Relaxed structures from a DFT study of interstitial F at the 30° Shockley partial in Ge (Fd-3m)

They can include metastable forms and reference structures, such as a clean host or a free molecule. Learned potentials proposed many of the starting structures, and made any amorphous part.

The defect in the perfect supercell (FGe576, charge +3), relaxed in r2SCAN:
577
Lattice="20.8635 -19.6703 0 20.8635 19.6703 0 0 0 16.0607" pbc="T T T"
Ge 20.866 -17.207 0
Ge 23.182 -16.396 0.002
Ge 16.222 -13.931 0
Ge 23.17 -13.937 0.001
Ge 18.539 -13.115 0.001
Ge 25.484 -13.127 0.003
Ge 11.588 -10.655 -0.001
Ge 18.535 -10.654 0
Ge 25.466 -10.669 0.003
Ge 27.778 -9.855 0.012
Ge 13.904 -9.836 0
Ge 20.85 -9.837 0.001
Ge 13.905 -7.376 -0.001
Ge 20.843 -7.376 0
Ge 27.664 -7.397 0.05
Ge 9.275 -6.557 0
Ge 16.219 -6.557 0
Ge 23.155 -6.557 0.004
Ge 9.277 -4.097 -0.001
Ge 16.225 -4.097 -0.001
Ge 23.17 -4.097 0
Ge 37.134 -4.076 0.011
Ge 4.647 -3.279 0.002
Ge 11.593 -3.279 0
Ge 18.541 -3.279 0
Ge 25.487 -3.278 0.003
Ge 32.467 -3.299 -0.001
Ge 4.644 -0.818 0
Ge 11.594 -0.818 -0.001
Ge 18.545 -0.818 -0.001
Ge 25.496 -0.818 -0.001
Ge 39.427 -0.805 0.003
Ge 0.015 0.004 0.003
Ge 6.961 -0.001 0.001
Ge 13.91 0 0
Ge 20.861 -0.001 0
Ge 27.814 -0.002 0
Ge 34.775 0.002 0.002
Ge 6.957 2.46 0
Ge 13.912 2.46 -0.001
Ge 20.865 2.46 -0.001
Ge 27.817 2.459 -0.001
Ge 34.77 2.462 0
Ge 9.276 3.277 0.001
Ge 16.229 3.276 0
Ge 23.181 3.277 0
Ge 30.135 3.275 -0.001
Ge 37.09 3.279 0.001
Ge 9.273 5.738 0.001
Ge 16.234 5.736 0
Ge 23.185 5.737 0
Ge 30.136 5.736 -0.002
Ge 18.551 6.554 0.001
Ge 25.501 6.554 0
Ge 32.451 6.555 0
Ge 11.592 9.024 0.013
Ge 18.558 9.015 0.003
Ge 25.505 9.015 0
Ge 20.874 9.834 0.002
Ge 27.82 9.833 0.001
Ge 20.885 12.295 0.004
Ge 27.824 12.294 0
Ge 16.351 13.131 0.041
Ge 23.199 13.113 0.002
Ge 23.195 15.575 0.001
Ge 18.582 16.405 0.007
Ge 29.947 -6.571 0.089
Ge 14.06 12.291 0.076
Ge 19.703 -16.393 2.009
Ge 19.697 -13.933 2.008
Ge 26.654 -13.936 2.007
Ge 15.063 -13.114 2.009
Ge 22.012 -13.118 2.01
Ge 15.062 -10.654 2.007
Ge 22.004 -10.658 2.01
Ge 28.961 -10.661 2.01
Ge 10.43 -9.837 2.008
Ge 17.377 -9.836 2.009
Ge 24.317 -9.841 2.014
Ge 31.28 -9.845 2.015
Ge 10.433 -7.376 2.006
Ge 17.375 -7.375 2.007
Ge 24.279 -7.381 2.028
Ge 31.286 -7.391 1.99
Ge 12.747 -6.557 2.007
Ge 19.689 -6.557 2.01
Ge 33.611 -6.545 1.99
Ge 5.805 -4.097 2.008
Ge 12.751 -4.097 2.006
Ge 19.698 -4.096 2.007
Ge 26.65 -4.095 2.007
Ge 33.629 -4.089 2.01
Ge 8.12 -3.279 2.009
Ge 15.067 -3.278 2.007
Ge 22.014 -3.278 2.009
Ge 28.979 -3.286 2.001
Ge 35.948 -3.272 2.01
Ge 1.171 -0.815 2.01
Ge 8.119 -0.819 2.007
Ge 15.069 -0.818 2.006
Ge 22.02 -0.818 2.007
Ge 28.977 -0.823 2.003
Ge 35.939 -0.813 2.007
Ge 3.487 0 2.01
Ge 10.435 -0.001 2.008
Ge 17.386 -0.001 2.007
Ge 24.337 -0.001 2.008
Ge 31.296 -0.006 2.004
Ge 38.257 0.003 2.009
Ge 3.48 2.46 2.008
Ge 10.435 2.459 2.007
Ge 17.389 2.46 2.007
Ge 24.341 2.46 2.007
Ge 31.296 2.456 2.004
Ge 38.25 2.463 2.007
Ge 5.797 3.275 2.009
Ge 12.752 3.278 2.006
Ge 19.705 3.277 2.008
Ge 26.658 3.275 2.007
Ge 33.611 3.279 2.009
Ge 12.753 5.739 2.007
Ge 19.709 5.737 2.008
Ge 26.661 5.736 2.007
Ge 33.61 5.739 2.007
Ge 8.108 6.55 2.009
Ge 15.072 6.556 2.006
Ge 22.026 6.554 2.009
Ge 28.977 6.554 2.007
Ge 15.074 9.018 2.007
Ge 22.031 9.015 2.009
Ge 28.978 9.014 2.007
Ge 17.398 9.833 2.01
Ge 24.347 9.833 2.009
Ge 17.455 12.293 2.049
Ge 24.353 12.294 2.01
Ge 19.756 13.118 2.026
Ge 26.668 13.112 2.009
Ge 19.73 15.579 2.015
Ge 22.043 16.395 2.013
Ge 26.574 -6.553 2.058
Ge 20.865 -17.21 4.015
Ge 23.182 -16.394 4.016
Ge 16.222 -13.932 4.015
Ge 23.177 -13.933 4.014
Ge 18.538 -13.116 4.016
Ge 25.494 -13.117 4.016
Ge 11.588 -10.655 4.014
Ge 18.534 -10.655 4.016
Ge 25.488 -10.656 4.015
Ge 13.903 -9.836 4.015
Ge 20.848 -9.838 4.018
Ge 27.805 -9.838 4.018
Ge 13.903 -7.376 4.014
Ge 20.834 -7.377 4.023
Ge 27.808 -7.378 4.016
Ge 9.277 -6.558 4.015
Ge 16.216 -6.557 4.015
Ge 23.142 -6.556 4.033
Ge 30.132 -6.558 4.006
Ge 9.278 -4.097 4.014
Ge 16.224 -4.096 4.014
Ge 23.174 -4.095 4.015
Ge 30.137 -4.099 4.01
Ge 37.103 -4.095 4.016
Ge 4.649 -3.279 4.018
Ge 11.594 -3.279 4.015
Ge 18.54 -3.278 4.016
Ge 25.493 -3.276 4.017
Ge 32.455 -3.278 4.015
Ge 4.645 -0.818 4.016
Ge 11.595 -0.818 4.014
Ge 18.544 -0.817 4.014
Ge 25.497 -0.817 4.015
Ge 32.457 -0.818 4.012
Ge 39.416 -0.816 4.015
Ge 0.006 0 4.016
Ge 6.961 -0.001 4.017
Ge 13.91 0 4.015
Ge 20.861 0 4.015
Ge 27.816 -0.005 4.013
Ge 34.774 0 4.015
Ge 6.958 2.459 4.015
Ge 13.912 2.46 4.013
Ge 20.865 2.46 4.015
Ge 27.819 2.456 4.013
Ge 34.772 2.461 4.014
Ge 9.274 3.276 4.016
Ge 16.228 3.278 4.015
Ge 23.182 3.276 4.015
Ge 30.135 3.274 4.013
Ge 37.088 3.278 4.016
Ge 9.272 5.736 4.015
Ge 16.231 5.739 4.014
Ge 23.185 5.737 4.015
Ge 30.136 5.735 4.013
Ge 11.589 6.553 4.015
Ge 18.55 6.554 4.017
Ge 25.502 6.553 4.016
Ge 32.451 6.555 4.015
Ge 11.591 9.012 4.015
Ge 18.554 9.014 4.018
Ge 25.505 9.014 4.016
Ge 13.908 9.834 4.012
Ge 20.872 9.833 4.018
Ge 27.821 9.832 4.016
Ge 13.907 12.293 4.003
Ge 20.895 12.293 4.03
Ge 27.826 12.293 4.014
Ge 16.231 13.115 4.017
Ge 23.205 13.113 4.024
Ge 23.198 15.574 4.019
Ge 18.557 16.393 4.017
Ge 19.703 -16.393 6.023
Ge 19.7 -13.932 6.021
Ge 26.656 -13.934 6.021
Ge 15.062 -13.115 6.023
Ge 22.016 -13.116 6.023
Ge 15.06 -10.655 6.022
Ge 22.012 -10.655 6.022
Ge 28.971 -10.657 6.021
Ge 10.43 -9.837 6.023
Ge 17.375 -9.837 6.023
Ge 24.328 -9.838 6.023
Ge 10.433 -7.376 6.022
Ge 17.367 -7.376 6.023
Ge 24.329 -7.377 6.022
Ge 31.293 -7.379 6.015
Ge 12.747 -6.557 6.023
Ge 19.677 -6.556 6.026
Ge 26.649 -6.558 6.024
Ge 33.612 -6.557 6.016
Ge 5.808 -4.097 6.023
Ge 12.751 -4.097 6.022
Ge 19.699 -4.095 6.022
Ge 26.655 -4.097 6.021
Ge 33.62 -4.097 6.018
Ge 8.122 -3.279 6.024
Ge 15.066 -3.278 6.023
Ge 22.016 -3.277 6.023
Ge 28.974 -3.281 6.02
Ge 35.937 -3.277 6.022
Ge 1.166 -0.818 6.022
Ge 8.12 -0.819 6.022
Ge 15.069 -0.818 6.021
Ge 22.02 -0.816 6.022
Ge 28.978 -0.82 6.02
Ge 35.936 -0.817 6.021
Ge 3.483 -0.001 6.024
Ge 10.436 -0.001 6.023
Ge 17.385 0 6.022
Ge 24.337 0 6.023
Ge 31.294 -0.001 6.021
Ge 38.253 0 6.023
Ge 3.479 2.46 6.022
Ge 10.435 2.459 6.021
Ge 17.388 2.461 6.021
Ge 24.341 2.46 6.022
Ge 31.295 2.459 6.021
Ge 38.25 2.461 6.021
Ge 5.796 3.276 6.023
Ge 12.752 3.276 6.022
Ge 19.705 3.276 6.023
Ge 26.659 3.274 6.022
Ge 33.611 3.277 6.022
Ge 12.752 5.736 6.02
Ge 19.709 5.737 6.023
Ge 26.661 5.735 6.022
Ge 33.61 5.737 6.021
Ge 8.11 6.553 6.022
Ge 15.069 6.555 6.022
Ge 22.026 6.553 6.024
Ge 28.977 6.553 6.022
Ge 15.072 9.016 6.019
Ge 22.03 9.014 6.024
Ge 28.979 9.014 6.022
Ge 10.425 9.832 6.02
Ge 17.39 9.834 6.023
Ge 24.347 9.832 6.024
Ge 17.391 12.294 6.023
Ge 24.362 12.293 6.025
Ge 19.712 13.113 6.024
Ge 26.674 13.112 6.025
Ge 19.716 15.574 6.022
Ge 22.033 16.391 6.024
Ge 20.865 -17.21 8.029
Ge 23.182 -16.394 8.03
Ge 16.222 -13.932 8.028
Ge 23.177 -13.933 8.028
Ge 18.538 -13.116 8.03
Ge 25.494 -13.117 8.03
Ge 11.588 -10.655 8.03
Ge 18.535 -10.655 8.028
Ge 25.489 -10.656 8.028
Ge 13.903 -9.836 8.031
Ge 20.85 -9.837 8.028
Ge 27.806 -9.839 8.027
Ge 13.902 -7.376 8.03
Ge 20.841 -7.376 8.024
Ge 27.807 -7.379 8.029
Ge 9.278 -6.558 8.032
Ge 16.215 -6.557 8.032
Ge 23.154 -6.556 8.019
Ge 30.128 -6.557 8.024
Ge 9.279 -4.098 8.03
Ge 16.224 -4.096 8.029
Ge 23.177 -4.096 8.029
Ge 30.138 -4.098 8.027
Ge 37.102 -4.095 8.026
Ge 4.647 -3.279 8.03
Ge 11.594 -3.279 8.031
Ge 18.54 -3.278 8.03
Ge 25.496 -3.277 8.03
Ge 32.455 -3.277 8.023
Ge 4.644 -0.818 8.029
Ge 11.595 -0.819 8.029
Ge 18.544 -0.817 8.029
Ge 25.498 -0.817 8.029
Ge 32.457 -0.817 8.027
Ge 39.415 -0.817 8.028
Ge 0.006 0 8.03
Ge 6.96 -0.002 8.03
Ge 13.91 -0.001 8.031
Ge 20.861 0 8.03
Ge 27.817 -0.005 8.03
Ge 34.774 0.001 8.029
Ge 6.957 2.459 8.028
Ge 13.912 2.459 8.029
Ge 20.865 2.46 8.03
Ge 27.819 2.457 8.03
Ge 34.772 2.461 8.028
Ge 9.274 3.275 8.03
Ge 16.228 3.277 8.03
Ge 23.182 3.276 8.03
Ge 30.135 3.275 8.03
Ge 37.089 3.278 8.03
Ge 9.272 5.735 8.027
Ge 16.231 5.738 8.027
Ge 23.186 5.737 8.03
Ge 30.136 5.735 8.03
Ge 11.589 6.551 8.028
Ge 18.548 6.554 8.03
Ge 25.502 6.553 8.03
Ge 32.451 6.555 8.03
Ge 11.591 9.011 8.021
Ge 18.551 9.015 8.029
Ge 25.506 9.013 8.03
Ge 13.908 9.832 8.028
Ge 20.869 9.832 8.031
Ge 27.821 9.832 8.031
Ge 13.911 12.292 8.023
Ge 20.884 12.293 8.022
Ge 27.828 12.293 8.031
Ge 16.232 13.115 8.032
Ge 23.198 13.113 8.028
Ge 23.196 15.574 8.027
Ge 18.556 16.393 8.03
Ge 19.704 -16.393 10.037
Ge 19.698 -13.932 10.035
Ge 26.654 -13.936 10.036
Ge 15.063 -13.114 10.037
Ge 22.014 -13.117 10.036
Ge 15.062 -10.654 10.036
Ge 22.007 -10.657 10.034
Ge 28.962 -10.662 10.032
Ge 10.43 -9.837 10.039
Ge 17.377 -9.836 10.037
Ge 24.321 -9.84 10.033
Ge 10.433 -7.377 10.039
Ge 17.375 -7.375 10.036
Ge 24.296 -7.38 10.024
Ge 31.291 -7.393 10.027
Ge 12.747 -6.557 10.04
Ge 19.689 -6.557 10.035
Ge 26.6 -6.555 10.007
Ge 33.606 -6.543 10.026
Ge 5.804 -4.098 10.037
Ge 12.751 -4.097 10.038
Ge 19.698 -4.096 10.036
Ge 26.655 -4.095 10.038
Ge 33.629 -4.087 10.025
Ge 8.12 -3.28 10.038
Ge 15.066 -3.278 10.039
Ge 22.015 -3.278 10.036
Ge 28.981 -3.284 10.04
Ge 35.947 -3.271 10.034
Ge 1.17 -0.816 10.035
Ge 8.119 -0.819 10.037
Ge 15.069 -0.818 10.037
Ge 22.02 -0.818 10.036
Ge 28.978 -0.821 10.038
Ge 35.939 -0.812 10.035
Ge 3.485 -0.001 10.037
Ge 10.435 -0.002 10.038
Ge 17.385 -0.001 10.038
Ge 24.337 -0.001 10.037
Ge 31.297 -0.003 10.037
Ge 38.257 0.003 10.037
Ge 3.48 2.46 10.036
Ge 10.434 2.458 10.036
Ge 17.389 2.46 10.036
Ge 24.341 2.459 10.037
Ge 31.296 2.458 10.037
Ge 38.251 2.463 10.036
Ge 5.796 3.275 10.037
Ge 12.751 3.276 10.038
Ge 19.705 3.277 10.038
Ge 26.658 3.275 10.037
Ge 33.612 3.279 10.036
Ge 12.752 5.736 10.034
Ge 19.709 5.737 10.036
Ge 26.661 5.736 10.037
Ge 33.61 5.739 10.036
Ge 8.108 6.549 10.036
Ge 15.07 6.553 10.037
Ge 22.026 6.554 10.038
Ge 28.977 6.553 10.038
Ge 15.072 9.014 10.032
Ge 22.03 9.015 10.036
Ge 28.979 9.014 10.038
Ge 10.418 9.822 10.025
Ge 17.393 9.833 10.039
Ge 24.347 9.832 10.038
Ge 17.431 12.294 10.015
Ge 24.353 12.293 10.036
Ge 19.739 13.117 10.03
Ge 26.667 13.112 10.038
Ge 19.727 15.577 10.03
Ge 22.04 16.394 10.036
Ge 20.866 -17.207 12.043
Ge 23.182 -16.395 12.045
Ge 16.223 -13.93 12.043
Ge 23.172 -13.935 12.043
Ge 18.539 -13.114 12.045
Ge 25.487 -13.124 12.043
Ge 11.589 -10.655 12.045
Ge 18.535 -10.654 12.043
Ge 25.472 -10.664 12.041
Ge 27.786 -9.851 12.035
Ge 13.904 -9.837 12.046
Ge 20.85 -9.837 12.044
Ge 13.905 -7.376 12.045
Ge 20.843 -7.376 12.042
Ge 27.717 -7.39 12.014
Ge 9.275 -6.558 12.046
Ge 16.22 -6.557 12.046
Ge 23.154 -6.557 12.04
Ge 30.019 -6.555 11.963
Ge 9.277 -4.097 12.045
Ge 16.225 -4.097 12.044
Ge 23.171 -4.097 12.043
Ge 37.128 -4.079 12.033
Ge 4.647 -3.279 12.046
Ge 11.593 -3.279 12.046
Ge 18.541 -3.279 12.045
Ge 25.488 -3.279 12.043
Ge 32.472 -3.287 12.037
Ge 4.644 -0.819 12.044
Ge 11.594 -0.819 12.045
Ge 18.545 -0.818 12.044
Ge 25.496 -0.818 12.044
Ge 32.458 -0.822 12.046
Ge 39.424 -0.808 12.042
Ge 0.013 0.003 12.044
Ge 6.96 -0.002 12.045
Ge 13.91 -0.001 12.046
Ge 20.861 -0.001 12.045
Ge 27.814 -0.002 12.044
Ge 34.778 0.005 12.043
Ge 6.956 2.458 12.043
Ge 13.912 2.46 12.044
Ge 20.865 2.46 12.044
Ge 27.818 2.458 12.044
Ge 34.772 2.465 12.043
Ge 9.274 3.274 12.045
Ge 16.229 3.276 12.045
Ge 23.181 3.277 12.045
Ge 30.135 3.275 12.045
Ge 37.091 3.281 12.044
Ge 9.269 5.735 12.043
Ge 16.234 5.736 12.042
Ge 23.185 5.737 12.045
Ge 30.136 5.736 12.045
Ge 11.591 6.551 12.045
Ge 18.55 6.554 12.046
Ge 25.501 6.554 12.046
Ge 32.452 6.555 12.046
Ge 11.587 9.014 12.025
Ge 18.557 9.014 12.042
Ge 25.505 9.015 12.045
Ge 20.874 9.833 12.045
Ge 27.82 9.833 12.046
Ge 13.993 12.275 11.966
Ge 20.886 12.294 12.041
Ge 27.824 12.294 12.045
Ge 16.302 13.126 12.026
Ge 23.199 13.113 12.045
Ge 23.195 15.574 12.044
Ge 18.578 16.401 12.041
Ge 30.137 -4.095 12.061
Ge 13.916 9.817 12.054
Ge 24.301 -7.378 14.05
Ge 33.736 -3.951 14.046
Ge 10.38 9.723 14.05
Ge 19.717 -16.378 14.054
Ge 26.632 -13.954 14.052
Ge 19.704 -13.922 14.052
Ge 15.063 -13.115 14.053
Ge 22.018 -13.112 14.053
Ge 15.062 -10.655 14.052
Ge 22.008 -10.653 14.052
Ge 28.907 -10.707 14.053
Ge 10.43 -9.837 14.054
Ge 17.377 -9.837 14.053
Ge 24.322 -9.839 14.053
Ge 30.69 -7.58 14.062
Ge 10.433 -7.376 14.052
Ge 17.376 -7.376 14.052
Ge 12.747 -6.558 14.054
Ge 19.689 -6.558 14.053
Ge 26.609 -6.557 14.053
Ge 34.213 -6.337 14.058
Ge 5.804 -4.097 14.053
Ge 12.751 -4.097 14.052
Ge 19.698 -4.097 14.052
Ge 26.64 -4.098 14.052
Ge 8.12 -3.279 14.054
Ge 15.067 -3.279 14.053
Ge 22.015 -3.279 14.053
Ge 28.957 -3.277 14.053
Ge 36.045 -3.183 14.053
Ge 1.167 -0.818 14.052
Ge 8.119 -0.818 14.052
Ge 15.069 -0.819 14.052
Ge 22.02 -0.818 14.052
Ge 28.974 -0.816 14.051
Ge 35.979 -0.745 14.053
Ge 3.482 -0.006 14.054
Ge 10.435 -0.001 14.054
Ge 17.386 -0.001 14.053
Ge 24.337 -0.001 14.053
Ge 31.294 -0.005 14.052
Ge 38.291 0.039 14.054
Ge 3.472 2.452 14.052
Ge 10.435 2.46 14.052
Ge 17.389 2.459 14.052
Ge 24.341 2.46 14.052
Ge 31.295 2.457 14.052
Ge 38.266 2.489 14.052
Ge 5.788 3.261 14.053
Ge 12.752 3.277 14.053
Ge 19.706 3.277 14.053
Ge 26.658 3.276 14.053
Ge 33.612 3.277 14.053
Ge 12.754 5.738 14.051
Ge 19.71 5.737 14.053
Ge 26.66 5.737 14.052
Ge 33.611 5.737 14.052
Ge 8.084 6.513 14.054
Ge 15.074 6.548 14.052
Ge 22.026 6.555 14.054
Ge 28.977 6.554 14.053
Ge 15.09 9.008 14.051
Ge 22.03 9.015 14.053
Ge 28.978 9.015 14.052
Ge 17.405 9.834 14.054
Ge 24.347 9.833 14.054
Ge 17.427 12.294 14.053
Ge 24.353 12.294 14.053
Ge 19.737 13.117 14.052
Ge 26.667 13.113 14.054
Ge 19.724 15.577 14.053
Ge 22.039 16.392 14.054
F 32.369 -6.724 14.319
Ge 30.129 -4.112 16.04
Ge 13.924 9.832 16.048
Ge 32.455 -0.83 16.054
Ge 11.594 6.559 16.058
